Relaxed surfaces of Mg2Rh3In (Cmmm)

Miller indices refer to the conventional cell with roughly a = 4.5 Å, b = 13.3 Å, c = 3.2 Å. A slab's termination, or an adsorbate's site, needn't be the most stable one. Unless it was free, the lattice is the bulk crystal's, which may come from another functional.

A (010) slab (2 In, 4 Mg and 6 Rh atoms), relaxed in RPBE with the first 6 atoms held:
12
Lattice="3.2071 0 0 0 4.4997 0 0 0 25.5696" pbc="T T F"
Mg 0 0 5.877
Rh 1.604 2.25 6.057
Rh 1.604 0 8.113
Mg 0 2.25 8.175
In 0 0 10.402
Rh 1.604 2.25 10.402
Rh 1.604 0 12.66
Mg 0 2.25 12.67
Mg 0 0 14.858
Rh 1.604 2.25 14.876
Rh 1.604 0 17.042
In 0 2.25 17.221

A (010) slab with H added as an adsorbate (1 H, 8 In, 16 Mg and 24 Rh atoms), relaxed in RPBE with the first 24 atoms held:
49
Lattice="6.4143 4.4997 0 -6.4143 4.4997 0 0 0 25.5696" pbc="T T F"
In -3.207 2.25 5.843
In 0 2.25 5.843
In 3.207 2.25 5.843
In 0 6.75 5.843
Rh -4.811 4.5 6.019
Rh -1.604 4.5 6.019
Rh 1.604 4.5 6.019
Rh 4.811 4.5 6.019
Mg 0 0 8.205
Rh -1.604 2.25 8.189
Rh 1.604 2.25 8.189
Mg -3.207 4.5 8.205
Mg 0 4.5 8.205
Mg 3.207 4.5 8.205
Rh -1.604 6.75 8.189
Rh 1.604 6.75 8.189
Mg -3.207 2.25 10.401
Mg 0 2.25 10.401
Mg 3.207 2.25 10.401
Rh -4.811 4.5 10.402
Rh -1.604 4.5 10.402
Rh 1.604 4.5 10.402
Rh 4.811 4.5 10.402
Mg 0 6.75 10.401
Rh 1.604 2.25 12.645
Rh -1.604 6.75 12.645
In 0 0 12.679
Rh -1.612 2.25 12.651
In -3.207 4.5 12.689
In 0 4.5 12.679
In 3.207 4.5 12.689
Rh 1.612 6.75 12.651
Mg -3.207 2.25 14.922
Mg -0.018 2.25 14.874
Mg 3.207 2.25 14.897
Mg 0.018 6.75 14.874
Rh -4.816 4.51 14.964
Rh -1.599 4.51 14.964
Rh 1.599 4.49 14.964
Rh 4.816 4.49 14.964
Rh 1.544 2.25 16.992
Rh -1.544 6.75 16.992
Rh -1.594 2.25 17.09
Rh 1.594 6.75 17.09
Mg 0 0 17.2
Mg -3.207 4.529 17.199
Mg 0 4.5 17.2
Mg 3.207 4.47 17.199
H -3.207 2.25 17.808

A (010) slab with H added as an adsorbate (1 H, 8 In, 16 Mg and 24 Rh atoms), relaxed in RPBE with the first 24 atoms held:
49
Lattice="6.4143 4.4997 0 -6.4143 4.4997 0 0 0 25.5696" pbc="T T F"
In -3.207 2.25 5.843
In 0 2.25 5.843
In 3.207 2.25 5.843
In 0 6.75 5.843
Rh -4.811 4.5 6.019
Rh -1.604 4.5 6.019
Rh 1.604 4.5 6.019
Rh 4.811 4.5 6.019
Mg 0 0 8.205
Rh -1.604 2.25 8.189
Rh 1.604 2.25 8.189
Mg -3.207 4.5 8.205
Mg 0 4.5 8.205
Mg 3.207 4.5 8.205
Rh -1.604 6.75 8.189
Rh 1.604 6.75 8.189
Mg -3.207 2.25 10.401
Mg 0 2.25 10.401
Mg 3.207 2.25 10.401
Rh -4.811 4.5 10.402
Rh -1.604 4.5 10.402
Rh 1.604 4.5 10.402
Rh 4.811 4.5 10.402
Mg 0 6.75 10.401
Rh -1.606 2.256 12.641
Rh 1.604 6.748 12.631
Rh -1.601 6.755 12.641
In 0.006 0.007 12.684
Rh 1.604 2.258 12.665
In -3.213 4.506 12.684
In -0.005 4.503 12.674
In 3.213 4.503 12.674
Mg -3.206 2.258 14.869
Mg -0.02 2.264 14.892
Mg 3.227 2.264 14.892
Rh 1.604 4.516 14.941
Mg -0.001 6.757 14.869
Rh -4.811 4.52 14.995
Rh -1.604 4.518 14.963
Rh 4.811 4.518 14.963
Rh -1.673 2.261 17.012
Rh 1.604 2.3 17.022
Rh -1.534 6.76 17.012
Rh 1.604 6.822 16.977
Mg -0.018 0.055 17.204
Mg 0.013 4.482 17.198
Mg 3.194 4.482 17.198
Mg -3.189 4.554 17.204
H 1.604 3.418 18.236

A (010) slab with CO added as an adsorbate (1 C, 8 In, 16 Mg, 1 O and 24 Rh atoms), relaxed in RPBE with the first 24 atoms held:
50
Lattice="6.4143 4.4997 0 -6.4143 4.4997 0 0 0 25.5696" pbc="T T F"
In -3.207 2.25 5.843
In 0 2.25 5.843
In 3.207 2.25 5.843
In 0 6.75 5.843
Rh -4.811 4.5 6.019
Rh -1.604 4.5 6.019
Rh 1.604 4.5 6.019
Rh 4.811 4.5 6.019
Mg 0 0 8.205
Rh -1.604 2.25 8.189
Rh 1.604 2.25 8.189
Mg -3.207 4.5 8.205
Mg 0 4.5 8.205
Mg 3.207 4.5 8.205
Rh -1.604 6.75 8.189
Rh 1.604 6.75 8.189
Mg -3.207 2.25 10.401
Mg 0 2.25 10.401
Mg 3.207 2.25 10.401
Rh -4.811 4.5 10.402
Rh -1.604 4.5 10.402
Rh 1.604 4.5 10.402
Rh 4.811 4.5 10.402
Mg 0 6.75 10.401
Rh -1.599 2.25 12.648
Rh 1.599 2.25 12.648
Rh -1.603 6.75 12.643
Rh 1.603 6.75 12.643
In 0 0.002 12.685
In -3.207 4.5 12.673
In 0 4.498 12.685
In 3.207 4.5 12.673
Mg -3.173 2.25 14.863
Mg 0 2.25 14.911
Mg 3.173 2.25 14.863
Mg 0 6.75 14.893
Rh -4.802 4.486 14.963
Rh -1.612 4.514 14.963
Rh 1.612 4.514 14.963
Rh 4.802 4.486 14.963
Rh -1.706 6.75 16.978
Rh 1.706 6.75 16.978
Rh -1.494 2.25 17.161
Rh 1.494 2.25 17.161
Mg -3.207 4.5 17.206
Mg 3.207 4.5 17.206
Mg 0 4.613 17.185
Mg 0 8.886 17.185
C 0 2.25 18.484
O 0 2.25 19.687

A (010) slab with CO added as an adsorbate (1 C, 8 In, 16 Mg, 1 O and 24 Rh atoms), relaxed in RPBE with the first 24 atoms held:
50
Lattice="6.4143 4.4997 0 -6.4143 4.4997 0 0 0 25.5696" pbc="T T F"
In -3.207 2.25 5.843
In 0 2.25 5.843
In 3.207 2.25 5.843
In 0 6.75 5.843
Rh -4.811 4.5 6.019
Rh -1.604 4.5 6.019
Rh 1.604 4.5 6.019
Rh 4.811 4.5 6.019
Mg 0 0 8.205
Rh -1.604 2.25 8.189
Rh 1.604 2.25 8.189
Mg -3.207 4.5 8.205
Mg 0 4.5 8.205
Mg 3.207 4.5 8.205
Rh -1.604 6.75 8.189
Rh 1.604 6.75 8.189
Mg -3.207 2.25 10.401
Mg 0 2.25 10.401
Mg 3.207 2.25 10.401
Rh -4.811 4.5 10.402
Rh -1.604 4.5 10.402
Rh 1.604 4.5 10.402
Rh 4.811 4.5 10.402
Mg 0 6.75 10.401
Rh -1.601 2.248 12.644
Rh 1.604 2.248 12.625
Rh -1.606 6.747 12.644
In -3.206 4.495 12.679
In -0.002 4.5 12.678
In 3.209 4.5 12.678
Rh 1.604 6.747 12.666
In -0.001 8.995 12.679
Mg -3.191 2.245 14.908
Mg -0.002 2.244 14.874
Mg -3.205 6.743 14.874
Mg -0.016 6.744 14.908
Rh -4.811 4.477 14.955
Rh -1.603 4.493 14.964
Rh 1.604 4.506 14.953
Rh 4.81 4.493 14.964
Rh -1.532 2.256 17.026
Rh 1.604 2.255 16.972
Rh -1.675 6.756 17.026
Mg -3.212 4.475 17.197
Mg 0.007 4.536 17.195
Mg 3.2 4.536 17.195
Rh 1.604 6.758 17.22
Mg 0.005 8.974 17.197
C 1.604 6.718 19.067
O 1.604 6.701 20.238
